Relaxed surfaces of Sr9Sn3O2 (P-3m1)

Miller indices refer to the conventional cell with roughly a = 7.4 Å, c = 9.1 Å. A slab's termination, or an adsorbate's site, needn't be the most stable one. Unless it was free, the lattice is the bulk crystal's, which may come from another functional.

A (01-12) slab (6 O, 9 Sn and 27 Sr atoms), relaxed in r2SCAN:
42
Lattice="7.3854 0 0 0 15.6713 0 0 0 26.6091" pbc="T T F"
Sr 7.248 7.822 7.898
Sr 6 2.571 8.247
Sr 5.959 13.109 8.175
Sr 3.446 10.589 9.286
Sr 3.438 5.002 9.351
Sr 3.513 0.07 9.562
O 3.91 2.586 9.626
O 3.879 13.054 9.562
Sn 7.21 5.194 9.825
Sn 7.191 10.479 9.798
Sn 7.19 15.651 9.829
Sr 1.721 13.067 11.169
Sr 1.62 2.617 11.332
Sr 5.469 7.821 11.392
Sr 1.674 7.797 11.531
Sr 5.232 13.007 11.543
Sr 5.265 2.646 11.675
Sn 3.499 0.022 13.328
Sr 7.301 0.084 13.302
Sn 3.491 5.221 13.305
Sr 7.257 5.221 13.305
O 7.247 7.813 13.257
Sn 3.499 10.419 13.281
Sr 7.301 10.358 13.307
O 7.247 2.628 13.352
Sr 5.265 7.796 14.934
Sr 1.674 2.644 15.078
Sr 5.232 13.106 15.066
Sr 5.469 2.62 15.217
Sr 1.62 7.825 15.277
Sr 1.721 13.046 15.44
Sn 7.21 5.248 16.784
Sn 7.19 10.462 16.78
Sn 7.191 15.634 16.811
O 3.91 7.856 16.983
Sr 3.513 10.371 17.047
O 3.879 13.058 17.047
Sr 3.438 5.439 17.258
Sr 3.446 15.524 17.323
Sr 6 7.871 18.362
Sr 5.959 13.004 18.434
Sr 7.248 2.62 18.711

A (11-20) slab (6 O, 9 Sn and 27 Sr atoms), relaxed in r2SCAN:
42
Lattice="9.0531 0 0 0 12.7919 0 0 0 26.5714" pbc="T T F"
Sr 6.822 11.085 7.889
Sr 3.45 7.166 8.136
Sr 0.437 2.954 8.2
Sr 2.594 10.681 9.157
Sr 5.989 2.343 9.396
Sr 9.013 6.548 9.524
O 1.74 8.395 9.499
O 7.755 4.11 9.596
Sn 8.839 0.082 9.765
Sn 2.912 4.394 9.81
Sn 5.968 8.57 9.788
Sr 6.014 5.372 11.127
Sr 2.768 1.169 11.412
Sr 8.936 9.737 11.37
Sr 2.882 7.723 11.503
Sr 5.85 11.703 11.515
Sr 8.898 3.329 11.584
Sr 8.879 0.067 13.286
O 1.412 2.173 13.286
Sn 5.874 2.171 13.286
Sr 2.962 4.262 13.286
Sn 9.003 6.505 13.286
Sr 6.171 8.521 13.286
O 7.441 10.71 13.286
Sn 2.848 10.8 13.286
Sr 8.898 3.329 14.988
Sr 2.882 7.723 15.068
Sr 5.85 11.703 15.056
Sr 2.768 1.169 15.159
Sr 8.936 9.737 15.202
Sr 6.014 5.372 15.444
Sn 8.839 0.082 16.806
Sn 2.912 4.394 16.761
Sn 5.968 8.57 16.784
O 7.755 4.11 16.975
Sr 9.013 6.548 17.048
O 1.74 8.395 17.072
Sr 5.989 2.343 17.176
Sr 2.594 10.681 17.414
Sr 0.437 2.954 18.371
Sr 3.45 7.166 18.435
Sr 6.822 11.085 18.682

A (10-10) slab (4 O, 6 Sn and 18 Sr atoms), relaxed in r2SCAN with the first 12 atoms held:
28
Lattice="7.3854 0 0 0 9.0531 0 0 0 28.1919" pbc="T T F"
Sr 1.8 2.96 11.991
Sr 5.586 2.96 11.991
O 0 1.474 13.03
Sn 0 6.049 13.03
Sr 3.693 6.093 13.084
Sr 1.846 0 14.096
Sr 5.539 0 14.096
Sr 0 2.96 15.108
Sn 3.693 3.004 15.162
O 3.693 7.579 15.162
Sr 1.893 6.093 16.201
Sr 5.492 6.093 16.201
Sr 0.001 0.129 7.34
Sr 3.693 2.24 8.654
Sn 7.384 3.033 8.953
O -0.001 7.593 8.965
Sr 1.745 6.149 9.592
Sr 5.639 6.149 9.591
Sr 0 9.042 10.926
Sn 3.692 8.955 11.054
Sn -0.001 0.098 17.138
Sr 3.692 0.011 17.266
Sr 1.946 2.904 18.601
Sr 5.437 2.904 18.6
O 3.692 1.46 19.227
Sn 3.692 6.02 19.238
Sr 0.001 6.813 19.538
Sr 3.694 8.924 20.852

A (01-11) slab (4 O, 6 Sn and 18 Sr atoms), relaxed in r2SCAN:
28
Lattice="7.3854 0 0 -3.6927 11.0845 0 0 0 25.8475" pbc="T T F"
Sr 3.558 2.026 7.712
Sr 3.559 10.855 7.784
Sn -0.133 9.843 8.617
O -0.133 1.137 9.614
Sr -1.942 7.064 9.648
Sr 1.675 7.064 9.649
Sr -0.132 3.466 10.107
Sn 3.559 4.037 10.278
Sr 1.624 0.344 10.994
Sr 5.494 0.344 10.994
O -0.133 6.341 11.161
Sn 3.56 8.556 12.23
Sr -0.133 8.511 12.437
Sr 1.714 5.536 12.925
Sr 5.407 5.536 12.923
Sr 3.559 2.561 13.41
Sn -0.133 2.516 13.617
O 3.559 4.73 14.686
Sr -2.069 10.728 14.854
Sr 1.802 10.727 14.854
Sn -0.133 7.035 15.569
Sr 3.56 7.606 15.741
Sr 1.751 4.007 16.2
Sr 5.368 4.007 16.199
O 3.56 9.935 16.233
Sn 3.56 1.229 17.231
Sr 7.252 0.217 18.064
Sr -0.135 9.046 18.136
